Relaxed structures from a DFT study of these cases:
- an O vacancy with added 2 F near the interface of amorphous HfO2 on amorphous In2O3
- an O vacancy near the interface of amorphous HfO2 on amorphous In2O3

They can include metastable forms and reference structures, such as a clean host or a free molecule. Learned potentials proposed many of the starting structures, and made any amorphous part.

A periodic cell (F2Hf40In52O157, charge +2), relaxed in r2SCAN:
251
Lattice="11 0 0 0 11 0 0 0 26.2338" pbc="T T T"
O 10.893 9.498 0.018
Hf 7.723 8.162 0.207
O 5.866 9.488 0.244
Hf 5.591 5.497 0.331
O 9.531 7.158 0.266
O 0.006 4.579 0.415
In 1.841 5.683 0.525
O 3.907 6.478 0.533
In 9.837 0.242 0.629
O 1.081 0.826 0.58
O 7.74 0.898 0.742
O 2.725 3.687 1
O 2.787 9.634 1.164
In 5.744 0.358 1.386
In 0.768 2.901 1.4
In 4.385 8.311 1.439
O 3.785 1.272 1.592
O 6.504 7.213 1.652
O 8.67 9.358 1.661
O 9.912 1.994 1.891
In 10.706 8.336 1.901
In 7.932 2.87 2.044
O 5.575 4.615 2.107
O 1.465 7.178 2.086
In 2.138 0.152 2.475
O 6.103 2.02 2.654
In 4.192 3.067 2.704
O 0.986 4.772 2.919
O 8.215 4.701 3.117
O 0.208 10.18 3.066
O 5.606 10.135 3.183
O 1.372 1.969 3.284
In 7.483 9.172 3.321
O 4.268 7.472 3.411
In 6.434 5.961 3.471
In 10.125 5.365 3.624
O 9.997 7.477 3.742
In 2.378 6.428 3.803
In 10.292 1.427 3.914
O 8.257 1.977 4.087
O 3.484 4.51 4.167
O 7.129 7.589 4.515
O 2.667 10.553 4.518
In 6.325 0.938 4.569
O 4.328 1.999 4.653
In 1.574 3.597 4.672
O 10.428 3.432 4.768
In 4.227 9.039 4.853
O 7.883 10.42 4.927
In 0.779 9.572 5.038
O 2.229 8.032 5.277
In 8.247 3.619 5.436
O 6.378 5.021 5.426
O 1.273 5.578 5.578
O 10.719 0.459 5.69
O 9.216 5.504 5.68
In 8.911 7.531 5.663
In 4.769 3.713 5.825
O 5.099 10.676 6.117
In 3.208 0.857 6.159
O 6.683 2.396 6.2
O 1.834 2.542 6.441
O 10.343 8.879 6.48
In 8.986 10.565 6.645
O 4.594 7.919 6.66
In 10.749 4.913 6.987
In 2.603 6.725 7.004
O 4.137 5.201 7.23
In 5.975 6.327 7.164
O 7.542 7.855 7.22
O 9.645 3.099 7.438
In 0.324 1.576 7.533
O 4.215 2.368 7.48
O 1.885 10.882 7.632
In 6.019 1.38 7.867
In 5.729 9.34 7.85
O 7.409 10.759 8.052
O 1.52 4.988 8.16
O 10.103 0.101 8.393
O 10.021 6.375 8.352
In 2.928 3.576 8.573
O 7.236 5.144 8.627
O 1.646 7.683 8.58
In 0.356 9.295 8.573
O 4.726 0.002 8.918
In 8.203 7.16 9.136
O 5.904 7.673 9.155
In 8.668 3.478 9.309
O 1.442 2.155 9.352
In 2.666 0.302 9.64
O 6.671 2.357 9.597
In 0.684 6.056 9.724
O 9.542 8.822 9.679
In 8.627 10.799 9.979
In 5.994 4.346 10.135
O 4.018 4.387 10.126
O 10.329 4.425 10.085
O 1.24 10.01 10.445
O 9.315 1.82 10.637
O 6.741 10.011 10.819
In 5.48 0.696 10.874
O 3.599 1.518 11.126
In 0.306 2.849 11.071
In 5.513 8.184 11.126
F 3.966 9.854 11.127
O 7.884 7.296 11.236
O 3.553 7.268 11.315
O 7.697 4.249 11.356
O 1.604 4.651 11.489
O 0.505 7.15 11.459
F 5.715 5.907 11.742
In 9.72 8.272 11.786
In 2.072 8.634 11.771
In 3.545 5.329 11.992
O 9.052 10.288 12.046
In 8.237 2.542 12.425
O 6.672 1.144 12.487
O 0.958 1.583 12.736
In 7.769 5.843 12.748
O 10.191 3.686 12.877
In 0.245 5.497 12.938
In 3.042 2.234 13.005
O 4.484 3.707 13.062
O 5.806 8.649 13.168
In 7.215 10.221 13.207
O 0.205 9.035 13.307
In 10.502 10.974 13.334
O 9.544 6.785 13.394
O 3.033 8.972 13.6
O 9.275 1.55 14.01
O 3.966 6.045 14.142
O 7.209 3.422 14.188
O 1.613 3.944 14.18
O 3.696 0.973 14.53
O 6.685 5.971 14.492
Hf 0.131 2.658 14.582
Hf 4.469 8.039 14.665
O 8.741 9.279 14.652
Hf 5.406 4.258 14.799
O 0.791 6.425 14.763
In 2.241 10.44 14.795
O 6.923 0.327 15.133
O 0.528 0.575 15.148
Hf 10.424 7.985 15.101
Hf 2.437 5.486 15.525
Hf 7.965 2.166 15.63
O 9.688 3.593 15.665
O 6.174 8.393 15.717
O 1.13 8.903 15.772
O 3.603 3.823 15.902
O 3.836 9.748 16.091
Hf 4.941 0.616 16.181
O 9.179 6.447 16.186
O 5.91 2.57 16.259
O 3.33 7.186 16.302
Hf 7.15 6.782 16.375
Hf 8.091 10.041 16.463
O 9.199 0.761 16.599
O 0.936 2.509 16.584
O 5.72 5.319 16.668
O 9.937 9.049 16.921
Hf 9.395 4.722 17.293
Hf 0.135 0.865 17.422
O 1.812 5.063 17.39
Hf 2.345 8.577 17.373
O 8.053 3.199 17.491
O 6.287 10.755 17.471
O 3.634 1.136 17.593
O 7.619 8.375 17.639
Hf 2.612 3.131 17.658
Hf 6.269 3.978 18.012
O 1.378 10.375 17.988
O 0.792 7.473 18.122
O 7.658 5.622 18.223
O 4.439 3.41 18.558
O 10.647 4.489 18.773
O 8.575 10.278 18.825
O 1.52 1.708 18.949
O 10.089 1.605 19.035
Hf 10.178 8.639 18.956
Hf 6.61 9.696 19.121
O 3.216 9.074 19.182
Hf 2.946 0.177 19.402
Hf 1.274 5.839 19.356
O 5.856 7.879 19.405
O 2.169 3.911 19.644
O 3.208 6.282 19.603
O 9.058 7.29 19.845
O 4.995 10.747 19.907
Hf 0.258 2.97 20.142
O 6.157 4.495 20.074
Hf 7.168 6.429 20.203
Hf 8.973 0.599 20.429
O 10.566 10.007 20.361
Hf 4.124 3.694 20.53
Hf 4.06 7.706 20.53
O 7.236 1.819 20.583
O 0.48 7.53 20.587
O 3.694 1.723 20.781
O 7.223 10.267 21.05
O 0.323 4.969 21.169
O 1.992 10.765 21.229
O 9.61 2.513 21.342
O 8.473 5.166 21.256
Hf 5.656 0.799 21.535
O 5.513 6.671 21.51
Hf 7.492 3.51 21.818
Hf 9.918 6.576 21.842
Hf 0.899 9.145 21.798
O 1.123 2.509 21.99
O 3.225 4.737 21.991
O 7.841 7.603 21.986
O 5.406 2.874 22.141
O 2.801 8.084 22.057
O 9.313 0.169 22.392
O 10.038 8.559 22.661
O 4.287 10.957 22.736
Hf 2.502 1.095 22.833
Hf 8.067 9.586 22.89
Hf 1.343 4.479 23.012
O 6.498 4.803 23.184
O 0.681 6.506 23.181
Hf 10.254 1.813 23.289
Hf 6.525 6.819 23.382
O 6.809 0.336 23.522
O 8.231 2.801 23.512
Hf 4.48 4.412 23.613
O 6.182 8.849 23.621
O 0.828 0.608 23.789
O 3.032 2.839 23.826
O 9.239 6.299 23.888
O 1.192 9.056 23.859
O 10.779 3.691 24
O 4.595 6.447 23.969
Hf 2.663 7.33 24.026
O 2.515 5.248 24.514
Hf 5.056 10.322 24.534
Hf 10.492 7.893 24.698
O 8.599 9.032 24.806
O 3.151 0.435 24.88
O 3.56 8.924 24.936
O 9.389 1.155 25.031
Hf 7.457 1.792 25.101
In 9.416 4.768 25.332
O 6.915 6.566 25.423
O 5.002 3.9 25.511
O 5.505 1.148 25.582
O 1.298 7.374 25.615
Hf 1.819 10.089 25.601
In 3.572 2.254 25.879
O 7.853 3.623 26.197

A periodic cell (F2Hf40In52O157), relaxed in r2SCAN:
251
Lattice="11 0 0 0 11 0 0 0 26.2338" pbc="T T T"
O 10.888 9.483 0.016
Hf 7.718 8.148 0.205
O 5.857 9.469 0.245
Hf 5.578 5.482 0.331
O 9.526 7.136 0.251
O 0.008 4.578 0.409
O 3.9 6.466 0.541
In 9.851 0.235 0.617
O 1.081 0.813 0.576
In 1.818 5.708 0.571
O 7.741 0.873 0.74
O 2.728 3.68 0.992
O 2.817 9.653 1.13
In 5.74 0.339 1.387
In 0.776 2.913 1.426
In 4.364 8.293 1.46
O 3.786 1.261 1.591
O 6.509 7.2 1.663
O 8.674 9.327 1.665
O 9.921 1.98 1.88
In 10.713 8.312 1.91
In 7.939 2.843 2.043
O 5.577 4.604 2.106
O 1.494 7.227 2.099
In 2.139 0.128 2.465
O 6.1 2.01 2.643
In 4.188 3.052 2.699
O 1.008 4.731 2.912
O 8.24 4.679 3.089
O 0.206 10.165 3.078
O 5.626 10.122 3.193
O 1.383 1.931 3.288
In 7.489 9.124 3.327
O 4.26 7.458 3.424
In 6.472 5.914 3.478
In 10.153 5.321 3.639
In 2.357 6.401 3.798
O 9.991 7.44 3.751
In 10.303 1.384 3.904
O 8.259 1.922 4.067
O 3.49 4.473 4.169
O 7.134 7.548 4.526
O 2.684 10.513 4.511
In 6.338 0.896 4.557
O 4.344 1.948 4.649
O 10.415 3.38 4.744
In 1.563 3.57 4.68
In 4.23 8.994 4.891
O 7.885 10.37 4.938
In 0.794 9.55 5.049
O 2.233 7.999 5.301
O 6.411 4.955 5.427
In 8.283 3.547 5.454
O 1.252 5.548 5.581
O 10.726 0.431 5.694
O 9.228 5.451 5.695
In 8.92 7.479 5.684
In 4.791 3.657 5.809
In 3.212 0.831 6.15
O 6.703 2.322 6.2
O 5.102 10.643 6.161
O 1.844 2.492 6.43
O 10.347 8.854 6.479
In 8.998 10.546 6.645
O 4.614 7.864 6.684
In 10.75 4.9 7.042
In 2.606 6.669 7.01
O 4.135 5.146 7.164
In 5.981 6.242 7.212
O 7.547 7.789 7.229
O 9.687 3.038 7.423
O 4.233 2.333 7.506
In 0.361 1.536 7.551
O 1.885 10.851 7.608
In 6.004 1.287 7.857
In 5.769 9.24 7.889
O 7.413 10.69 8.055
O 1.549 4.94 8.17
O 10.079 6.457 8.313
O 10.125 0.051 8.404
In 3.029 3.608 8.647
O 7.237 5.061 8.637
O 1.698 7.648 8.594
In 0.296 9.16 8.573
O 4.694 10.868 8.976
In 8.232 7.054 9.14
O 5.95 7.566 9.175
In 8.685 3.414 9.288
O 1.58 2.121 9.43
O 6.822 2.279 9.502
In 2.624 0.22 9.61
In 0.695 6.033 9.732
O 9.497 8.78 9.722
O 10.37 4.361 9.988
O 4.074 4.863 9.956
In 8.628 10.766 9.986
In 5.949 4.172 10.154
O 1.217 9.907 10.416
F 4.375 2.413 10.53
O 9.38 1.75 10.669
O 6.747 9.899 10.774
In 5.484 0.55 10.871
In 0.322 2.9 11.087
In 5.742 8 11.201
O 7.691 4.178 11.314
O 7.89 7.167 11.275
O 3.661 7.448 11.4
O 1.634 4.704 11.477
O 0.508 7.155 11.473
O 3.499 0.258 11.581
In 9.689 8.239 11.825
F 5.744 5.804 11.888
In 2.041 8.662 11.868
In 3.558 5.419 11.963
O 9.031 10.268 12.079
In 8.228 2.485 12.385
O 6.645 1.109 12.462
O 1.04 1.675 12.723
In 3.244 1.955 12.789
In 7.857 5.675 12.831
O 10.166 3.733 12.854
In 0.271 5.527 12.991
O 4.341 3.678 13.051
In 10.56 0.053 13.23
O 5.824 8.7 13.195
O 0.198 9.084 13.302
In 7.232 10.236 13.291
O 9.554 6.793 13.435
O 3.072 9.031 13.634
O 9.276 1.573 13.98
O 7.175 3.502 14.102
O 4.002 6.063 14.16
O 1.464 4.118 14.284
O 6.743 6.024 14.538
O 3.704 1.032 14.587
Hf 0.132 2.704 14.586
O 0.836 6.581 14.742
Hf 4.515 8.097 14.721
O 8.71 9.27 14.724
Hf 5.346 4.333 14.773
In 2.266 10.48 14.846
O 6.912 0.394 15.149
O 0.516 0.59 15.091
Hf 10.477 8.098 15.14
Hf 2.414 5.558 15.544
Hf 7.944 2.256 15.592
O 9.66 3.671 15.627
O 1.205 8.919 15.767
O 3.572 3.885 15.909
O 6.152 8.437 15.854
O 3.872 9.796 16.11
Hf 4.937 0.649 16.201
O 5.9 2.652 16.224
O 9.266 6.569 16.268
O 3.349 7.227 16.333
Hf 7.175 6.87 16.406
Hf 8.099 10.126 16.504
O 9.141 0.895 16.578
O 0.882 2.478 16.589
O 5.704 5.392 16.651
O 10.078 9.482 16.928
Hf 9.4 4.772 17.281
Hf 0.086 0.781 17.39
O 1.729 5.094 17.379
Hf 2.293 8.571 17.402
O 8.03 3.271 17.457
O 6.264 10.754 17.48
O 3.669 1.218 17.621
Hf 2.562 3.152 17.641
O 7.862 8.403 17.743
O 1.544 10.461 17.894
Hf 6.232 4.035 17.97
O 0.67 7.532 18.139
O 7.643 5.658 18.215
O 4.392 3.501 18.537
O 10.604 4.48 18.79
Hf 9.927 8.649 18.808
O 8.48 10.413 18.822
O 1.504 1.714 18.944
O 10.094 1.57 19.037
Hf 6.576 9.699 19.123
O 3.189 9.076 19.219
Hf 2.933 0.191 19.375
Hf 1.208 5.858 19.374
O 5.848 7.861 19.372
O 2.131 3.926 19.637
O 3.151 6.301 19.571
O 9.075 7.201 19.89
O 4.978 10.76 19.899
Hf 0.245 2.952 20.13
O 6.147 4.486 20.062
Hf 7.157 6.417 20.199
O 10.505 9.911 20.252
Hf 8.949 0.616 20.43
Hf 4.098 3.698 20.515
Hf 4.041 7.689 20.517
O 7.215 1.809 20.595
O 0.524 7.434 20.665
O 3.676 1.733 20.775
O 7.19 10.25 21.059
O 0.291 4.929 21.188
O 1.937 10.772 21.207
O 9.59 2.504 21.338
O 8.435 5.149 21.285
Hf 5.631 0.795 21.533
O 5.499 6.658 21.506
Hf 0.861 9.116 21.735
Hf 7.46 3.5 21.827
Hf 9.907 6.546 21.838
O 1.099 2.487 21.992
O 3.204 4.734 21.983
O 7.816 7.607 21.982
O 5.382 2.87 22.14
O 2.8 8.075 22.051
O 9.334 0.133 22.374
O 10.027 8.537 22.643
O 4.268 10.939 22.727
Hf 2.475 1.072 22.826
Hf 8.057 9.567 22.881
Hf 1.323 4.456 23.024
O 6.476 4.784 23.203
O 0.648 6.465 23.227
Hf 10.239 1.8 23.283
Hf 6.516 6.801 23.376
O 6.796 0.323 23.518
O 8.213 2.771 23.505
Hf 4.453 4.403 23.614
O 6.176 8.832 23.635
O 0.816 0.609 23.813
O 3.008 2.824 23.818
O 1.174 9.045 23.823
O 9.2 6.291 23.887
O 10.755 3.671 24.005
O 4.584 6.438 23.968
Hf 2.647 7.316 24.009
O 2.512 5.235 24.51
Hf 5.045 10.306 24.531
Hf 10.489 7.877 24.683
O 8.597 9.02 24.8
O 3.145 0.422 24.87
O 3.55 8.912 24.909
O 9.373 1.127 25.018
Hf 7.447 1.775 25.102
In 9.412 4.775 25.344
O 6.897 6.556 25.427
O 4.991 3.885 25.509
O 5.497 1.131 25.583
O 1.304 7.39 25.613
Hf 1.81 10.066 25.582
In 3.553 2.237 25.877
O 7.854 3.601 26.191

A periodic cell (F2Hf40In52O157), relaxed in r2SCAN:
251
Lattice="11 0 0 0 11 0 0 0 26.2338" pbc="T T T"
O 10.889 9.475 0.018
O 9.53 7.12 0.233
Hf 7.716 8.156 0.193
O 5.873 9.462 0.225
Hf 5.596 5.472 0.344
O 0.026 4.586 0.43
In 1.843 5.715 0.542
O 3.925 6.466 0.547
In 9.862 0.234 0.599
O 1.091 0.793 0.578
O 7.749 0.868 0.731
O 2.735 3.678 0.999
O 2.837 9.626 1.137
In 5.746 0.326 1.373
In 0.787 2.91 1.438
In 4.402 8.286 1.489
O 3.786 1.245 1.585
O 6.522 7.197 1.676
O 8.677 9.301 1.668
O 9.934 1.972 1.871
In 10.708 8.286 1.911
In 7.947 2.821 2.045
O 5.572 4.587 2.116
O 1.489 7.196 2.098
In 2.145 0.102 2.467
O 6.102 1.991 2.635
In 4.186 3.026 2.707
O 1.015 4.71 2.957
O 8.235 4.652 3.104
O 0.202 10.139 3.079
O 5.614 10.068 3.144
O 1.389 1.903 3.286
In 7.477 9.072 3.318
O 4.265 7.402 3.438
In 6.458 5.881 3.498
In 10.147 5.286 3.653
In 2.346 6.358 3.802
O 10.001 7.409 3.765
In 10.306 1.334 3.89
O 8.262 1.876 4.05
O 3.491 4.433 4.196
In 6.334 0.856 4.533
O 7.136 7.508 4.539
O 2.668 10.457 4.505
O 4.346 1.895 4.634
O 10.408 3.327 4.736
In 1.557 3.524 4.702
In 4.201 8.928 4.903
O 7.86 10.328 4.927
In 0.779 9.496 5.051
O 2.218 7.938 5.308
O 6.409 4.909 5.441
In 8.302 3.498 5.455
O 1.271 5.485 5.645
O 10.704 0.381 5.688
O 9.254 5.402 5.716
In 8.917 7.424 5.698
In 4.786 3.604 5.817
In 3.197 0.772 6.137
O 5.079 10.557 6.131
O 6.713 2.273 6.179
O 1.823 2.414 6.421
O 10.329 8.809 6.489
In 8.98 10.501 6.635
O 4.591 7.776 6.697
In 2.627 6.586 7.04
In 10.775 4.862 7.092
In 5.985 6.182 7.223
O 7.535 7.706 7.24
O 4.167 5.048 7.251
O 9.68 3.022 7.442
O 4.223 2.255 7.453
In 0.341 1.487 7.554
O 1.861 10.781 7.6
In 6.011 1.246 7.829
In 5.729 9.208 7.869
O 7.391 10.624 8.033
O 1.609 4.848 8.242
O 10.091 0.019 8.402
O 10.057 6.404 8.356
O 1.672 7.592 8.583
In 0.28 9.127 8.578
In 3.07 3.474 8.74
O 7.152 5.021 8.715
O 4.688 10.848 8.949
In 8.205 7.04 9.173
O 5.949 7.604 9.207
In 8.687 3.416 9.314
O 1.525 2.045 9.421
O 6.889 2.184 9.481
In 2.628 0.173 9.592
O 9.469 8.769 9.734
In 0.717 6 9.754
F 4.048 5.199 9.898
O 10.388 4.339 10.018
In 8.591 10.781 9.983
In 5.904 4.093 10.224
O 4.332 2.708 10.396
O 1.221 9.873 10.407
O 9.393 1.753 10.691
In 5.472 0.777 10.788
O 6.689 10.027 10.843
In 0.331 2.86 11.089
In 5.716 8.088 11.207
O 7.696 4.196 11.321
O 7.84 7.205 11.305
O 3.646 7.48 11.426
O 3.524 0.346 11.529
O 1.7 4.701 11.473
O 0.49 7.139 11.485
F 5.695 5.767 11.796
In 9.664 8.251 11.837
In 2.002 8.664 11.899
In 3.537 5.501 12.093
O 9.017 10.29 12.074
In 8.253 2.52 12.399
O 6.604 1.232 12.461
O 1.054 1.68 12.745
In 3.278 2.035 12.72
In 7.819 5.702 12.842
O 10.194 3.734 12.856
In 0.261 5.537 12.994
O 4.356 3.756 13.088
O 5.817 8.729 13.211
In 7.172 10.321 13.215
In 10.525 0.059 13.261
O 0.185 9.094 13.288
O 9.537 6.794 13.437
O 3.072 9.085 13.626
O 9.279 1.604 13.995
O 7.204 3.573 14.125
O 3.986 6.128 14.184
O 1.476 4.16 14.285
O 6.696 6.079 14.537
O 3.712 1.098 14.552
Hf 0.155 2.726 14.582
O 0.831 6.614 14.74
Hf 4.514 8.163 14.741
O 8.722 9.316 14.695
Hf 5.357 4.367 14.807
In 2.274 10.548 14.827
O 6.907 0.432 15.123
O 0.504 0.615 15.103
Hf 10.471 8.133 15.14
Hf 7.953 2.288 15.595
O 9.68 3.691 15.635
Hf 2.405 5.602 15.564
O 1.206 8.969 15.746
O 3.571 3.935 15.928
O 6.166 8.486 15.862
O 3.878 9.847 16.086
Hf 4.935 0.698 16.179
O 5.904 2.693 16.221
O 9.253 6.594 16.262
Hf 7.17 6.903 16.415
O 3.346 7.272 16.351
Hf 8.087 10.145 16.471
O 9.133 0.914 16.577
O 0.897 2.506 16.587
O 5.707 5.426 16.674
O 10.066 9.492 16.911
Hf 9.406 4.801 17.28
Hf 0.082 0.82 17.386
O 1.716 5.129 17.388
Hf 2.265 8.61 17.397
O 8.036 3.3 17.459
O 6.263 10.798 17.462
O 3.661 1.251 17.605
Hf 2.566 3.185 17.648
O 7.858 8.434 17.741
O 1.529 10.496 17.896
Hf 6.242 4.063 17.987
O 0.66 7.563 18.138
O 7.65 5.686 18.222
O 4.4 3.522 18.543
O 10.602 4.51 18.795
Hf 9.909 8.684 18.801
O 8.48 10.441 18.815
O 1.503 1.746 18.946
O 10.09 1.603 19.035
Hf 6.573 9.736 19.105
O 3.187 9.109 19.203
Hf 2.932 0.223 19.37
Hf 1.207 5.888 19.381
O 5.853 7.895 19.364
O 2.133 3.957 19.64
O 3.151 6.327 19.575
O 9.076 7.233 19.891
O 4.976 10.79 19.89
Hf 0.244 2.981 20.132
O 6.148 4.514 20.07
Hf 7.159 6.45 20.203
O 10.5 9.937 20.25
Hf 8.948 0.641 20.427
Hf 4.097 3.723 20.52
Hf 4.044 7.726 20.504
O 7.213 1.834 20.59
O 0.528 7.456 20.67
O 3.675 1.758 20.772
O 7.187 10.271 21.051
O 0.291 4.952 21.194
O 1.938 10.797 21.199
O 9.588 2.529 21.338
O 8.437 5.172 21.28
Hf 5.63 0.817 21.53
O 5.497 6.691 21.499
Hf 0.859 9.143 21.731
Hf 7.462 3.523 21.824
Hf 9.907 6.566 21.837
O 1.099 2.514 21.993
O 3.2 4.751 21.994
O 7.818 7.624 21.984
O 2.803 8.105 22.039
O 5.381 2.89 22.14
O 9.329 0.156 22.369
O 10.028 8.558 22.641
O 4.267 10.96 22.723
Hf 2.469 1.087 22.828
Hf 8.056 9.587 22.875
Hf 1.319 4.472 23.03
O 6.473 4.803 23.198
O 0.655 6.485 23.23
Hf 10.236 1.824 23.281
Hf 6.508 6.819 23.372
O 6.797 0.338 23.515
O 8.205 2.786 23.503
Hf 4.454 4.413 23.619
O 6.178 8.848 23.625
O 0.805 0.629 23.797
O 3.01 2.833 23.826
O 1.178 9.065 23.816
O 9.21 6.304 23.882
O 10.752 3.692 24.016
O 4.577 6.451 23.953
Hf 2.651 7.332 23.99
O 2.51 5.249 24.522
Hf 5.045 10.316 24.522
Hf 10.495 7.891 24.675
O 8.6 9.031 24.797
O 3.136 0.419 24.87
O 3.56 8.917 24.895
O 9.373 1.143 25.014
Hf 7.448 1.79 25.101
In 9.422 4.81 25.371
O 6.893 6.562 25.425
O 4.995 3.89 25.51
O 5.497 1.136 25.58
O 1.324 7.422 25.609
Hf 1.824 10.044 25.599
In 3.553 2.233 25.879
O 7.859 3.615 26.2

A periodic cell (F2Hf40In52O157), relaxed in r2SCAN:
251
Lattice="11 0 0 0 11 0 0 0 26.2338" pbc="T T T"
O 10.873 9.496 0.003
Hf 7.714 8.148 0.194
Hf 5.613 5.456 0.314
O 9.518 7.164 0.268
O 5.832 9.48 0.269
O 10.959 4.57 0.386
In 1.806 5.668 0.493
O 3.913 6.423 0.512
O 1.034 0.822 0.586
In 9.811 0.231 0.652
O 7.699 0.898 0.757
O 2.686 3.672 0.994
O 2.776 9.653 1.135
In 5.691 0.346 1.402
In 0.718 2.904 1.409
In 4.315 8.274 1.371
O 3.74 1.269 1.606
O 6.505 7.185 1.628
O 8.652 9.377 1.637
O 9.865 1.989 1.927
In 10.714 8.303 1.869
In 7.882 2.856 2.036
O 1.48 7.173 2.037
O 5.554 4.595 2.101
In 2.091 0.13 2.469
O 6.065 2.007 2.663
In 4.171 3.056 2.702
O 0.915 4.671 2.878
O 0.201 10.112 3.059
O 8.14 4.673 3.171
O 5.582 10.149 3.224
O 1.297 1.917 3.293
In 7.467 9.192 3.289
O 4.285 7.428 3.371
In 6.279 6.015 3.466
In 10.092 5.342 3.584
In 2.347 6.397 3.723
O 9.915 7.439 3.671
In 10.242 1.455 3.972
O 8.204 1.967 4.095
O 3.466 4.497 4.158
O 7.037 7.63 4.492
O 2.663 10.522 4.51
In 6.297 0.916 4.59
In 1.551 3.566 4.625
O 4.306 1.975 4.655
In 4.231 9.004 4.843
O 10.361 3.452 4.874
O 7.876 10.406 4.923
In 0.769 9.547 5.035
O 2.245 8.006 5.207
In 8.077 3.696 5.305
O 6.261 5.033 5.406
O 1.22 5.591 5.443
In 8.837 7.553 5.586
O 10.695 0.437 5.708
O 9.119 5.527 5.664
In 4.706 3.656 5.867
In 3.18 0.829 6.149
O 6.631 2.401 6.222
O 5.076 10.655 6.161
O 1.805 2.45 6.338
O 10.287 8.848 6.426
O 4.574 7.871 6.665
In 8.977 10.551 6.656
In 10.699 4.794 6.799
In 2.562 6.639 6.891
In 5.943 6.283 7.213
O 7.525 7.814 7.204
O 4.096 5.151 7.275
O 4.158 2.319 7.54
In 0.35 1.578 7.575
O 9.771 3.052 7.625
O 1.858 10.856 7.631
In 5.98 1.321 7.893
In 5.714 9.285 7.888
O 1.413 4.834 7.962
O 7.394 10.704 8.041
O 1.415 7.627 8.269
O 10.108 0.067 8.424
O 9.798 5.913 8.507
O 7.183 5.081 8.584
In 0.389 9.346 8.565
In 2.973 3.705 8.696
O 4.699 10.864 9.018
In 8.178 7.146 9.118
O 5.936 7.622 9.187
O 1.544 2.113 9.386
In 9.115 3.922 9.41
In 0.703 6.087 9.527
In 2.704 0.305 9.623
O 6.685 2.062 9.692
O 9.585 8.739 9.661
F 2.82 5.785 9.831
In 8.612 10.847 10.006
In 6.177 4.087 10.092
O 4.247 3.748 10.322
O 1.479 9.809 10.39
O 10.775 4.481 10.538
O 9.453 1.835 10.618
O 6.738 9.991 10.81
In 5.539 0.726 10.948
In 0.434 2.603 11.184
O 7.936 4.219 11.237
In 5.828 8.057 11.242
O 7.921 7.2 11.272
O 3.567 0.973 11.443
O 0.665 7.006 11.407
O 3.841 7.381 11.645
F 5.854 5.714 11.666
In 9.797 8.178 11.729
In 3.708 5.28 11.826
O 2.013 4.032 11.92
In 2.103 8.514 11.914
O 9.084 10.214 12.055
In 8.374 2.497 12.391
O 6.783 1.163 12.523
In 0.381 5.285 12.764
In 7.902 5.657 12.841
O 0.955 1.419 12.887
In 3.036 2.348 13.012
O 10.24 3.573 12.983
O 4.601 3.709 13.118
O 5.914 8.74 13.235
O 0.249 8.946 13.194
O 9.665 6.684 13.316
In 7.295 10.28 13.303
In 10.444 10.843 13.513
O 3.129 9.127 13.604
O 9.245 1.488 14.052
O 7.329 3.613 14.08
O 4.098 6.05 14.215
O 1.576 3.882 14.435
O 6.81 6.101 14.527
O 0.978 6.426 14.484
O 3.665 1.105 14.613
Hf 0.134 2.585 14.69
Hf 4.547 8.091 14.697
Hf 5.452 4.381 14.788
O 8.938 9.328 14.786
In 2.27 10.512 14.847
Hf 10.566 7.833 14.953
O 6.946 0.367 15.18
O 0.49 0.5 15.258
Hf 2.496 5.496 15.511
Hf 7.96 2.275 15.591
O 9.688 3.642 15.674
O 1.127 8.823 15.706
O 6.149 8.421 15.881
O 3.665 3.888 15.959
O 3.879 9.806 16.077
Hf 4.951 0.658 16.176
O 5.947 2.672 16.187
O 9.345 6.54 16.206
O 3.339 7.239 16.298
Hf 7.229 6.905 16.417
O 9.134 0.982 16.643
Hf 8.196 10.183 16.573
O 0.893 2.441 16.682
O 5.766 5.449 16.68
O 10.184 9.769 17.201
Hf 9.425 4.758 17.293
O 1.756 5.097 17.359
Hf 2.285 8.57 17.351
Hf 0.086 0.717 17.488
O 8.034 3.291 17.483
O 6.274 10.738 17.477
O 3.723 1.233 17.636
Hf 2.585 3.129 17.631
O 7.996 8.419 17.713
O 1.679 10.479 17.818
Hf 6.253 4.067 17.982
O 0.684 7.521 18.128
O 7.7 5.686 18.231
O 4.423 3.505 18.549
O 10.626 4.48 18.803
Hf 10.004 8.654 18.872
O 8.417 10.449 18.905
O 1.508 1.653 19.018
O 10.075 1.588 19.098
Hf 6.56 9.712 19.134
O 3.196 9.035 19.19
Hf 1.233 5.843 19.347
O 5.877 7.849 19.345
Hf 2.956 0.173 19.361
O 2.137 3.9 19.619
O 3.182 6.243 19.599
O 9.066 7.226 19.936
O 4.974 10.753 19.913
Hf 0.252 2.944 20.143
O 6.171 4.501 20.073
Hf 7.175 6.427 20.205
O 10.54 9.956 20.283
Hf 8.925 0.644 20.47
Hf 4.105 3.709 20.509
Hf 4.047 7.679 20.494
O 7.206 1.831 20.631
O 0.514 7.463 20.621
O 3.702 1.74 20.781
O 7.143 10.263 21.112
O 0.312 4.941 21.184
O 1.98 10.754 21.222
O 8.448 5.16 21.31
O 9.583 2.531 21.386
Hf 5.616 0.813 21.541
O 5.503 6.671 21.499
Hf 0.882 9.117 21.737
Hf 9.92 6.555 21.832
Hf 7.469 3.52 21.853
O 1.101 2.483 22
O 3.199 4.732 21.989
O 7.809 7.622 22.012
O 2.813 8.072 22.036
O 5.382 2.895 22.161
O 9.314 0.147 22.41
O 10.032 8.547 22.643
Hf 2.47 1.072 22.826
O 4.273 10.955 22.75
Hf 8.048 9.572 22.892
Hf 1.327 4.46 23.01
O 6.477 4.804 23.22
O 0.681 6.489 23.193
Hf 10.235 1.804 23.311
Hf 6.482 6.824 23.366
O 6.796 0.345 23.572
O 8.213 2.819 23.558
Hf 4.454 4.398 23.608
O 6.166 8.849 23.667
O 0.81 0.608 23.824
O 3.005 2.825 23.82
O 1.185 9.054 23.819
O 9.243 6.293 23.896
O 4.56 6.441 23.949
O 10.767 3.674 24.003
Hf 2.64 7.321 23.996
O 2.496 5.235 24.519
Hf 5.031 10.32 24.549
Hf 10.484 7.883 24.677
O 8.596 9.028 24.804
O 3.127 0.426 24.881
O 3.542 8.909 24.935
O 9.362 1.16 25.061
Hf 7.419 1.772 25.11
In 9.375 4.738 25.301
O 6.904 6.562 25.404
O 4.974 3.876 25.505
O 5.463 1.142 25.609
O 1.289 7.39 25.6
Hf 1.784 10.078 25.574
In 3.526 2.246 25.879
O 7.787 3.649 26.217
